Relaxed structures from a DFT study of these cases:
- pseudomorphic Co on Ag(111)
- Co (P63/mmc)

They can include metastable forms and reference structures, such as a clean host or a free molecule. Learned potentials proposed many of the starting structures, and made any amorphous part.

Whole layers (Ag8Co, net moment 2 μB), relaxed in r2SCAN+rVV10 with the first 2 atoms held:
9
Lattice="2.8829 0 0 1.4414 2.4966 0 0 0 38.5" pbc="T T F"
Ag 1.441 0.832 2
Ag 2.883 1.664 4.354
Ag 4.324 2.496 6.707
Ag 1.44 0.831 9.062
Ag 2.881 1.663 11.419
Ag 4.322 2.495 13.777
Ag 1.438 0.83 16.129
Ag 2.878 1.661 18.492
Co 4.315 2.489 20.64

Whole layers (Ag8Co, net moment 2 μB), relaxed in r2SCAN+rVV10 with the first 2 atoms held:
9
Lattice="2.8829 0 0 1.4414 2.4966 0 0 0 38.5" pbc="T T F"
Ag 1.441 0.832 2
Ag 2.883 1.664 4.354
Ag 2.882 0 6.706
Ag 1.441 0.832 9.062
Ag 2.882 1.665 11.418
Ag 2.882 0 13.776
Ag 1.44 0.832 16.128
Ag 2.881 1.665 18.497
Co 1.439 0.833 20.651

Whole layers (Ag8Co, net moment 1.8 μB), relaxed in PBEsol with the first 2 atoms held:
9
Lattice="2.8668 0 0 1.4334 2.4827 0 0 0 38.2848" pbc="T T F"
Ag 1.433 0.828 1.989
Ag 2.867 1.655 4.33
Ag 0 0 6.668
Ag 1.433 0.827 9.013
Ag 2.866 1.655 11.358
Ag 4.3 2.482 13.705
Ag 1.433 0.827 16.048
Ag 2.866 1.654 18.396
Co 4.299 2.482 20.472

Whole layers (Ag8Co, net moment 1.8 μB), relaxed in rev-vdW-DF2 with the first 2 atoms held:
9
Lattice="2.9051 0 0 1.4526 2.5159 0 0 0 38.7976" pbc="T T F"
Ag 1.453 0.839 2.015
Ag 2.905 1.677 4.388
Ag 0.001 0.001 6.759
Ag 1.455 0.841 9.135
Ag 2.909 1.68 11.512
Ag 0.005 0.004 13.891
Ag 1.459 0.843 16.266
Ag 2.911 1.681 18.645
Co 0.005 0.004 20.755

Whole layers (Ag8Co, net moment 1.9 μB), relaxed in RPBE with the first 2 atoms held:
9
Lattice="2.9775 0 0 1.4888 2.5786 0 0 0 39.7643" pbc="T T F"
Ag 1.489 0.86 2.066
Ag 2.978 1.719 4.497
Ag 0.002 0.001 6.923
Ag 1.492 0.862 9.353
Ag 2.982 1.722 11.786
Ag 0.006 0.004 14.223
Ag 1.496 0.865 16.655
Ag 2.986 1.725 19.1
Co 0.008 0.006 21.256

Whole layers (Ag8Co2, net moment 4.2 μB), relaxed in r2SCAN+rVV10 with the first 2 atoms held:
10
Lattice="2.8829 0 0 1.4414 2.4966 0 0 0 38.5" pbc="T T F"
Ag 1.441 0.832 2
Ag 2.883 1.664 4.354
Ag 0.001 0 6.705
Ag 1.444 0.833 9.068
Ag 2.887 1.665 11.424
Ag 0.005 0.001 13.787
Ag 1.448 0.834 16.148
Ag 2.891 1.667 18.507
Co 0.009 0.003 20.688
Co 1.451 0.835 22.252

Whole layers (Ag8Co2, net moment 4.1 μB), relaxed in r2SCAN+rVV10 with the first 2 atoms held:
10
Lattice="2.8829 0 0 1.4414 2.4966 0 0 0 38.5" pbc="T T F"
Ag 1.441 0.832 2
Ag 2.883 1.664 4.354
Ag 2.882 0.002 6.703
Ag 1.441 0.836 9.065
Ag 2.882 1.669 11.42
Ag 2.882 0.007 13.782
Ag 1.44 0.84 16.141
Ag 2.881 1.673 18.504
Co 2.881 0.009 20.684
Co 2.881 1.673 22.254

Whole layers (Ag8Co2, net moment 3.8 μB), relaxed in PBEsol with the first 2 atoms held:
10
Lattice="2.8668 0 0 1.4334 2.4827 0 0 0 38.2848" pbc="T T F"
Ag 1.433 0.828 1.989
Ag 2.867 1.655 4.33
Ag 2.866 0 6.666
Ag 1.431 0.828 9.013
Ag 2.864 1.655 11.355
Ag 2.862 0 13.702
Ag 1.428 0.828 16.044
Ag 2.86 1.655 18.393
Co 2.86 0 20.553
Co 1.426 0.827 22.146

Whole layers (Ag8Co2, net moment 3.8 μB), relaxed in rev-vdW-DF2 with the first 2 atoms held:
10
Lattice="2.9051 0 0 1.4526 2.5159 0 0 0 38.7976" pbc="T T F"
Ag 1.453 0.839 2.015
Ag 2.905 1.677 4.388
Ag 0 0 6.756
Ag 1.452 0.839 9.134
Ag 2.904 1.677 11.508
Ag 2.904 0 13.888
Ag 1.451 0.839 16.262
Ag 2.904 1.677 18.642
Co 2.904 0 20.825
Co 1.451 0.838 22.408

Whole layers (Ag8Co2, net moment 4 μB), relaxed in RPBE with the first 2 atoms held:
10
Lattice="2.9775 0 0 1.4888 2.5786 0 0 0 39.7643" pbc="T T F"
Ag 1.489 0.86 2.066
Ag 2.978 1.719 4.497
Ag 0 0 6.921
Ag 1.49 0.86 9.358
Ag 2.979 1.72 11.791
Ag 0.002 0.001 14.232
Ag 1.491 0.86 16.668
Ag 2.98 1.72 19.11
Co 0.003 0.001 21.34
Co 1.491 0.86 22.901

Whole layers (Ag8Co3, net moment 6 μB), relaxed in r2SCAN+rVV10 with the first 2 atoms held:
11
Lattice="2.8829 0 0 1.4414 2.4966 0 0 0 38.5" pbc="T T F"
Ag 1.441 0.832 2
Ag 2.883 1.664 4.354
Ag 1.441 2.496 6.706
Ag 1.441 0.831 9.062
Ag 2.882 1.663 11.419
Ag 1.441 2.495 13.777
Ag 1.441 0.831 16.134
Ag 2.883 1.662 18.495
Co 0.005 0 20.668
Co 1.436 0.826 22.355
Co 2.885 1.663 24.031

Whole layers (Ag8Co3, net moment 6 μB), relaxed in r2SCAN+rVV10 with the first 2 atoms held:
11
Lattice="2.8829 0 0 1.4414 2.4966 0 0 0 38.5" pbc="T T F"
Ag 1.441 0.832 2
Ag 2.883 1.664 4.354
Ag 2.881 0.001 6.706
Ag 1.438 0.835 9.062
Ag 2.878 1.668 11.418
Ag 2.878 0.004 13.776
Ag 1.435 0.837 16.133
Ag 2.879 1.669 18.494
Co 1.452 2.493 20.663
Co 1.469 0.819 22.374
Co 1.454 2.492 24.049

Whole layers (Ag8Co3, net moment 5.5 μB), relaxed in PBEsol with the first 2 atoms held:
11
Lattice="2.8668 0 0 1.4334 2.4827 0 0 0 38.2848" pbc="T T F"
Ag 1.433 0.828 1.989
Ag 2.867 1.655 4.33
Ag 2.866 0 6.667
Ag 1.433 0.828 9.013
Ag 2.866 1.656 11.358
Ag 2.866 0.001 13.705
Ag 1.433 0.828 16.049
Ag 2.868 1.655 18.395
Co 1.436 2.482 20.536
Co 1.436 0.827 22.232
Co 1.437 2.481 23.886

Whole layers (Ag8Co3, net moment 5.6 μB), relaxed in rev-vdW-DF2 with the first 2 atoms held:
11
Lattice="2.9051 0 0 1.4526 2.5159 0 0 0 38.7976" pbc="T T F"
Ag 1.453 0.839 2.015
Ag 2.905 1.677 4.388
Ag 0 0 6.758
Ag 1.453 0.839 9.136
Ag 2.905 1.678 11.513
Ag 0.001 0 13.893
Ag 1.453 0.839 16.269
Ag 2.907 1.677 18.647
Co 0.001 0 20.813
Co 1.454 0.839 22.506
Co 0.002 0 24.161

Whole layers (Ag8Co3, net moment 5.8 μB), relaxed in RPBE with the first 2 atoms held:
11
Lattice="2.9775 0 0 1.4888 2.5786 0 0 0 39.7643" pbc="T T F"
Ag 1.489 0.86 2.066
Ag 2.978 1.719 4.497
Ag 0 0 6.924
Ag 1.489 0.859 9.358
Ag 2.978 1.719 11.793
Ag 1.489 2.578 14.232
Ag 1.49 0.859 16.669
Ag 2.979 1.719 19.11
Co 1.49 2.578 21.325
Co 1.49 0.859 23.022
Co 1.49 2.578 24.686

Whole layers (Ag8Co, net moment 2 μB), relaxed in r2SCAN+rVV10 with the first 2 atoms held:
9
Lattice="2.8829 0 0 1.4414 2.4966 0 0 0 38.5" pbc="T T F"
Ag 1.441 0.832 2
Ag 2.883 1.664 4.354
Ag 1.441 2.496 6.709
Ag 1.441 0.831 9.068
Ag 2.883 1.663 11.428
Ag 1.442 2.495 13.788
Ag 1.442 0.83 16.148
Co 2.883 1.662 18.299
Ag 1.442 2.494 20.421

Whole layers (Ag8Co, net moment 2 μB), relaxed in r2SCAN+rVV10 with the first 2 atoms held:
9
Lattice="2.8829 0 0 1.4414 2.4966 0 0 0 38.5" pbc="T T F"
Ag 1.441 0.832 2
Ag 2.883 1.664 4.354
Ag 0 0 6.709
Ag 1.441 0.832 9.067
Ag 2.883 1.665 11.427
Ag 2.882 0.001 13.787
Ag 1.44 0.833 16.15
Co 2.882 1.666 18.309
Ag 1.441 0.834 20.44

Whole layers (Ag8Co, net moment 1.8 μB), relaxed in PBEsol with the first 2 atoms held:
9
Lattice="2.8668 0 0 1.4334 2.4827 0 0 0 38.2848" pbc="T T F"
Ag 1.433 0.828 1.989
Ag 2.867 1.655 4.33
Ag 0 0 6.669
Ag 1.433 0.828 9.015
Ag 2.867 1.655 11.36
Ag 0 0 13.708
Ag 1.433 0.828 16.053
Co 2.867 1.655 18.149
Ag 0 0 20.224

Whole layers (Ag8Co, net moment 1.8 μB), relaxed in rev-vdW-DF2 with the first 2 atoms held:
9
Lattice="2.9051 0 0 1.4526 2.5159 0 0 0 38.7976" pbc="T T F"
Ag 1.453 0.839 2.015
Ag 2.905 1.677 4.388
Ag 1.453 2.516 6.758
Ag 1.452 0.838 9.134
Ag 2.905 1.677 11.511
Ag 1.453 2.515 13.891
Ag 1.453 0.838 16.269
Co 2.905 1.676 18.389
Ag 1.453 2.515 20.49

Whole layers (Ag8Co, net moment 1.9 μB), relaxed in RPBE with the first 2 atoms held:
9
Lattice="2.9775 0 0 1.4888 2.5786 0 0 0 39.7643" pbc="T T F"
Ag 1.489 0.86 2.066
Ag 2.978 1.719 4.497
Ag 0 0 6.924
Ag 1.489 0.859 9.357
Ag 2.977 1.719 11.792
Ag 2.977 0 14.234
Ag 1.488 0.86 16.675
Co 2.977 1.719 18.843
Ag 2.977 0 20.983
